Relaxed structures from a DFT study of AlH(CH3)2 adsorbed on Al/Rh-terminated RhAl(110)

They can include metastable forms and reference structures, such as a clean host or a free molecule. Learned potentials proposed many of the starting structures, and made any amorphous part.

A slab (Al33C2H7Rh32), relaxed in rev-vdW-DF2 with the first 32 atoms held:
74
Lattice="10.3569 0 0 -3.4523 9.7646 0 0 0 25" pbc="T T F"
Rh 0.863 1.221 6
Al 3.452 1.221 6
Rh 6.042 1.221 6
Al 8.631 1.221 6
Al 0 3.662 6
Rh 2.589 3.662 6
Al 5.178 3.662 6
Rh 7.768 3.662 6
Rh -0.863 6.103 6
Al 1.726 6.103 6
Rh 4.315 6.103 6
Al 6.905 6.103 6
Al -1.726 8.544 6
Rh 0.863 8.544 6
Al 3.452 8.544 6
Rh 6.042 8.544 6
Al 0 0 8.114
Rh 2.589 0 8.114
Al 5.178 0 8.114
Rh 7.768 0 8.114
Rh -0.863 2.441 8.114
Al 1.726 2.441 8.114
Rh 4.315 2.441 8.114
Al 6.905 2.441 8.114
Al -1.726 4.882 8.114
Rh 0.863 4.882 8.114
Al 3.452 4.882 8.114
Rh 6.042 4.882 8.114
Rh -2.589 7.324 8.114
Al 0 7.324 8.114
Rh 2.589 7.324 8.114
Al 5.179 7.324 8.114
Rh 0.832 1.24 10.202
Al 3.45 1.221 10.241
Rh 6.041 1.217 10.184
Rh 7.796 3.639 10.202
Rh 2.583 3.667 10.186
Al 5.179 3.665 10.242
Rh -0.856 6.099 10.186
Rh 4.312 6.106 10.186
Al 6.906 6.1 10.241
Al -1.724 8.545 10.242
Rh 0.867 8.542 10.186
Al 3.449 8.539 10.242
Rh 6.038 8.542 10.184
Al 8.623 1.209 10.265
Al 0.009 3.675 10.253
Al 1.731 6.11 10.259
Rh 2.595 0.006 12.239
Rh 4.305 2.445 12.242
Rh 6.046 4.889 12.239
Rh -2.582 7.315 12.243
Rh 7.781 0.018 12.299
Rh 0.866 4.887 12.261
Rh 2.61 7.352 12.263
Al 1.735 2.428 12.434
Al 6.869 2.449 12.416
Rh -0.848 2.463 12.399
Al 3.465 4.898 12.428
Al 8.615 4.886 12.434
Al 0.01 7.341 12.428
Al -3.433 9.734 12.415
Al 5.19 0.013 12.479
Al 5.187 7.339 12.48
H -0.643 2.754 14.001
Al 8.581 1.15 14.525
H 6.48 2.717 15.102
H -3.049 9.463 15.105
C 9.872 0.106 15.615
C 7.165 2.019 15.614
H 6.537 1.242 16.082
H 5.897 9.017 16.08
H -0.117 0.756 16.43
H 7.654 2.588 16.425

A slab (Al33C2H7Rh32), relaxed in rev-vdW-DF2 with the first 32 atoms held:
74
Lattice="10.3569 0 0 -3.4523 9.7646 0 0 0 25" pbc="T T F"
Rh 0.863 1.221 6
Al 3.452 1.221 6
Rh 6.042 1.221 6
Al 8.631 1.221 6
Al 0 3.662 6
Rh 2.589 3.662 6
Al 5.178 3.662 6
Rh 7.768 3.662 6
Rh -0.863 6.103 6
Al 1.726 6.103 6
Rh 4.315 6.103 6
Al 6.905 6.103 6
Al -1.726 8.544 6
Rh 0.863 8.544 6
Al 3.452 8.544 6
Rh 6.042 8.544 6
Al 0 0 8.114
Rh 2.589 0 8.114
Al 5.178 0 8.114
Rh 7.768 0 8.114
Rh -0.863 2.441 8.114
Al 1.726 2.441 8.114
Rh 4.315 2.441 8.114
Al 6.905 2.441 8.114
Al -1.726 4.882 8.114
Rh 0.863 4.882 8.114
Al 3.452 4.882 8.114
Rh 6.042 4.882 8.114
Rh -2.589 7.324 8.114
Al 0 7.324 8.114
Rh 2.589 7.324 8.114
Al 5.179 7.324 8.114
Rh 0.858 1.223 10.183
Al 3.448 1.221 10.239
Rh 6.075 1.197 10.206
Rh 2.589 3.662 10.184
Al 5.175 3.665 10.237
Rh 7.776 3.655 10.174
Rh -0.857 6.098 10.181
Al 1.713 6.085 10.247
Rh 4.276 6.127 10.208
Al 6.912 6.097 10.237
Al -1.72 8.546 10.24
Rh 0.894 8.524 10.198
Rh 6.012 8.573 10.214
Al 8.637 1.222 10.272
Al 0.003 3.66 10.254
Al 3.46 8.557 10.291
Rh 4.322 2.44 12.241
Rh 6.058 4.861 12.24
Rh -2.556 7.316 12.243
Rh -0.86 9.761 12.241
Rh -0.859 2.44 12.26
Rh 0.872 4.876 12.26
Al 5.275 7.258 12.317
Al 5.132 0.028 12.366
Al 6.889 2.463 12.355
Al 3.474 4.85 12.444
Al -1.718 4.881 12.448
Al -0.011 7.331 12.423
Rh 2.586 7.293 12.415
Al -3.405 9.759 12.427
Al 1.739 2.434 12.451
Rh 4.348 9.736 12.494
H 1.995 7.241 13.954
Al 3.724 8.219 14.392
H 7.858 1.563 14.584
C 7.659 0.503 14.787
H 6.708 0.515 15.359
H 8.474 0.189 15.458
H 3.914 6.302 16.072
C 4.067 7.389 16.13
H 5.098 7.572 16.471
H 3.389 7.784 16.905

A slab (Al33C2H7Rh32), relaxed in rev-vdW-DF2 with the first 32 atoms held:
74
Lattice="10.3569 0 0 -3.4523 9.7646 0 0 0 25" pbc="T T F"
Rh 0.863 1.221 6
Al 3.452 1.221 6
Rh 6.042 1.221 6
Al 8.631 1.221 6
Al 0 3.662 6
Rh 2.589 3.662 6
Al 5.178 3.662 6
Rh 7.768 3.662 6
Rh -0.863 6.103 6
Al 1.726 6.103 6
Rh 4.315 6.103 6
Al 6.905 6.103 6
Al -1.726 8.544 6
Rh 0.863 8.544 6
Al 3.452 8.544 6
Rh 6.042 8.544 6
Al 0 0 8.114
Rh 2.589 0 8.114
Al 5.178 0 8.114
Rh 7.768 0 8.114
Rh -0.863 2.441 8.114
Al 1.726 2.441 8.114
Rh 4.315 2.441 8.114
Al 6.905 2.441 8.114
Al -1.726 4.882 8.114
Rh 0.863 4.882 8.114
Al 3.452 4.882 8.114
Rh 6.042 4.882 8.114
Rh -2.589 7.324 8.114
Al 0 7.324 8.114
Rh 2.589 7.324 8.114
Al 5.179 7.324 8.114
Rh 0.862 1.217 10.184
Rh 6.011 1.24 10.202
Al 8.628 1.221 10.241
Rh 2.618 3.639 10.202
Al 0 3.665 10.242
Rh 7.761 3.667 10.186
Rh -0.866 6.106 10.186
Al 1.727 6.101 10.241
Rh 4.322 6.099 10.186
Al -1.729 8.54 10.242
Rh 0.86 8.542 10.184
Al 3.455 8.546 10.242
Rh 6.046 8.543 10.186
Al 3.444 1.209 10.265
Al 5.188 3.675 10.252
Al 6.909 6.11 10.259
Rh 7.773 0.006 12.239
Rh 9.483 2.445 12.242
Rh 0.867 4.89 12.238
Rh 2.596 7.315 12.243
Rh 2.602 0.019 12.3
Rh 6.045 4.887 12.261
Rh -2.569 7.353 12.264
Al 1.69 2.449 12.416
Al 6.913 2.428 12.434
Rh 4.331 2.463 12.398
Al -1.714 4.898 12.427
Al 3.437 4.887 12.434
Al 5.189 7.341 12.428
Al 1.745 9.734 12.415
Al 0.012 0.013 12.48
Al 0.008 7.339 12.479
H 4.54 2.752 14
Al 3.397 1.156 14.525
H 1.306 2.74 15.094
H 2.114 9.459 15.115
C 4.68 0.111 15.623
C 1.982 2.035 15.607
H 1.345 1.263 16.071
H 0.7 9.029 16.092
H 5.052 0.764 16.433
H 2.472 2.598 16.421

A slab (Al33C2H7Rh32), relaxed in rev-vdW-DF2 with the first 32 atoms held:
74
Lattice="10.3569 0 0 -3.4523 9.7646 0 0 0 25" pbc="T T F"
Rh 0.863 1.221 6
Al 3.452 1.221 6
Rh 6.042 1.221 6
Al 8.631 1.221 6
Al 0 3.662 6
Rh 2.589 3.662 6
Al 5.178 3.662 6
Rh 7.768 3.662 6
Rh -0.863 6.103 6
Al 1.726 6.103 6
Rh 4.315 6.103 6
Al 6.905 6.103 6
Al -1.726 8.544 6
Rh 0.863 8.544 6
Al 3.452 8.544 6
Rh 6.042 8.544 6
Al 0 0 8.114
Rh 2.589 0 8.114
Al 5.178 0 8.114
Rh 7.768 0 8.114
Rh -0.863 2.441 8.114
Al 1.726 2.441 8.114
Rh 4.315 2.441 8.114
Al 6.905 2.441 8.114
Al -1.726 4.882 8.114
Rh 0.863 4.882 8.114
Al 3.452 4.882 8.114
Rh 6.042 4.882 8.114
Rh -2.589 7.324 8.114
Al 0 7.324 8.114
Rh 2.589 7.324 8.114
Al 5.179 7.324 8.114
Rh 0.859 1.22 10.186
Rh 6.01 1.243 10.206
Al 8.626 1.219 10.242
Rh 2.626 3.636 10.211
Al 0.001 3.666 10.247
Rh 7.766 3.664 10.184
Rh -0.863 6.103 10.184
Al 1.723 6.101 10.247
Rh 4.314 6.106 10.186
Al 6.908 6.108 10.249
Al -1.73 8.539 10.249
Rh 0.86 8.545 10.184
Al 3.453 8.549 10.242
Rh 6.043 8.543 10.181
Al 3.444 1.21 10.263
Al 5.186 3.673 10.264
Rh 7.756 0.009 12.236
Rh 9.48 2.444 12.25
Rh 2.582 7.335 12.25
Rh 0.861 4.884 12.252
Rh 6.051 4.9 12.255
Rh 7.765 7.326 12.258
Rh -0.877 9.75 12.255
Al 1.673 2.436 12.391
Al 6.917 2.444 12.403
Rh 4.272 2.471 12.42
Al 3.439 4.934 12.391
Al 5.179 7.348 12.446
Al 1.727 9.752 12.403
Al 6.882 9.757 12.446
Al -1.716 4.894 12.451
Al -0.008 7.31 12.452
H 4.92 2.011 13.869
Al 3.495 3.023 14.77
H 2.236 0.804 15.314
H 5.168 4.954 15.305
C 2.273 1.819 15.74
C 4.233 4.571 15.743
H 1.241 2.209 15.752
H 3.517 5.409 15.777
H 2.598 1.742 16.792
H 4.435 4.279 16.789

A slab (Al33C2H7Rh32), relaxed in rev-vdW-DF2 with the first 32 atoms held:
74
Lattice="10.3569 0 0 -3.4523 9.7646 0 0 0 25" pbc="T T F"
Rh 0.863 1.221 6
Al 3.452 1.221 6
Rh 6.042 1.221 6
Al 8.631 1.221 6
Al 0 3.662 6
Rh 2.589 3.662 6
Al 5.178 3.662 6
Rh 7.768 3.662 6
Rh -0.863 6.103 6
Al 1.726 6.103 6
Rh 4.315 6.103 6
Al 6.905 6.103 6
Al -1.726 8.544 6
Rh 0.863 8.544 6
Al 3.452 8.544 6
Rh 6.042 8.544 6
Al 0 0 8.114
Rh 2.589 0 8.114
Al 5.178 0 8.114
Rh 7.768 0 8.114
Rh -0.863 2.441 8.114
Al 1.726 2.441 8.114
Rh 4.315 2.441 8.114
Al 6.905 2.441 8.114
Al -1.726 4.882 8.114
Rh 0.863 4.882 8.114
Al 3.452 4.882 8.114
Rh 6.042 4.882 8.114
Rh -2.589 7.324 8.114
Al 0 7.324 8.114
Rh 2.589 7.324 8.114
Al 5.179 7.324 8.114
Rh 0.863 1.221 10.184
Al 3.45 1.225 10.239
Rh 6.071 1.199 10.198
Al 8.644 1.239 10.246
Rh 2.585 3.666 10.182
Al 5.179 3.656 10.24
Rh 7.774 3.658 10.181
Rh -0.854 6.098 10.175
Rh 4.278 6.121 10.214
Al 6.912 6.098 10.237
Al -1.73 8.546 10.237
Rh 0.897 8.52 10.206
Rh 6.006 8.573 10.209
Al 0.002 3.659 10.254
Al 1.727 6.096 10.271
Al 3.443 8.533 10.291
Rh 4.319 2.439 12.241
Rh 6.059 4.854 12.243
Rh -2.564 7.315 12.24
Rh -0.861 9.76 12.241
Rh -0.855 2.434 12.26
Rh 0.865 4.879 12.259
Al 5.271 7.256 12.321
Al 5.136 0.035 12.366
Rh 7.796 0.014 12.414
Al 6.893 2.449 12.423
Al 3.474 4.839 12.425
Al -1.722 4.875 12.448
Al -0.026 7.332 12.357
Al -3.414 9.755 12.444
Al 1.737 2.432 12.451
Rh 2.625 7.302 12.493
H 7.653 0.609 13.944
Al 3.837 8.406 14.392
H 1.164 6.667 14.58
C 2.081 7.235 14.783
H 1.73 8.118 15.355
H 2.667 6.586 15.454
C 4.707 8.395 16.143
H 5.676 8.913 16.093
H 4.883 7.371 16.506
H 4.09 8.91 16.899
